Relaxed surfaces of Co2PdMn2Sb2 (P-4m2)

Miller indices refer to the conventional cell with roughly a = 4.3 Å, c = 6.1 Å. A slab's termination, or an adsorbate's site, needn't be the most stable one. Unless it was free, the lattice is the bulk crystal's, which may come from another functional.

A (112) slab with O added as an adsorbate (8 Co, 8 Mn, 1 O, 4 Pd and 8 Sb atoms, net moment 43.4 μB), relaxed in r2SCAN with the first 14 atoms held:
29
Lattice="6.0364 0 0 0 8.6906 0 0 0 20.9305" pbc="T T F"
Sb 4.593 0 5.698
Sb 4.462 4.549 5.933
Mn 1.41 8.668 5.946
Pd 5.938 2.314 6.038
Mn 1.534 4.589 6.111
Co 6.02 6.576 6.178
Co 3.06 6.673 6.156
Pd 3.091 0.185 7.999
Sb 1.526 2.372 8.084
Mn 4.514 2.43 8.176
Co 3.04 4.51 8.202
Co 6.015 4.507 8.158
Mn 4.564 6.622 8.184
Sb 1.543 6.65 8.204
Mn 1.537 0.298 10.196
Sb 4.573 0.254 10.163
Co 0.023 2.388 10.249
Co 3.023 2.409 10.304
Mn 1.521 4.499 10.268
Sb 4.582 4.521 10.338
Pd 0.042 6.736 10.485
Co 2.859 0.364 12.24
Co 0.238 0.266 12.286
Mn 4.569 2.223 12.425
Pd 3.054 4.651 12.395
Sb 1.465 2.493 12.471
Sb 1.603 6.857 12.712
Mn 4.448 7.139 12.677
O 4.544 0.367 13.231

A (112) slab (8 Co, 8 Mn, 4 Pd and 8 Sb atoms, net moment 43.8 μB), relaxed in r2SCAN with the first 14 atoms held:
28
Lattice="6.0364 0 0 0 8.6906 0 0 0 20.9305" pbc="T T F"
Sb 4.593 0 5.698
Sb 4.462 4.549 5.933
Mn 1.41 8.668 5.946
Pd 5.938 2.314 6.038
Mn 1.534 4.589 6.111
Co 6.02 6.576 6.178
Co 3.06 6.673 6.156
Pd 3.091 0.185 7.999
Sb 1.526 2.372 8.084
Mn 4.514 2.43 8.176
Co 3.04 4.51 8.202
Co 6.015 4.507 8.158
Mn 4.564 6.622 8.184
Sb 1.543 6.65 8.204
Mn 1.543 0.283 10.246
Sb 4.557 0.251 10.231
Co 0.021 2.392 10.228
Co 2.997 2.397 10.274
Mn 1.495 4.47 10.256
Sb 4.547 4.53 10.355
Pd 0.073 6.717 10.434
Co 3.004 0.325 12.249
Co 0.036 0.229 12.277
Mn 4.552 2.312 12.328
Pd 2.919 4.592 12.394
Sb 1.446 2.35 12.5
Mn 4.425 6.927 12.49
Sb 1.568 6.907 12.738
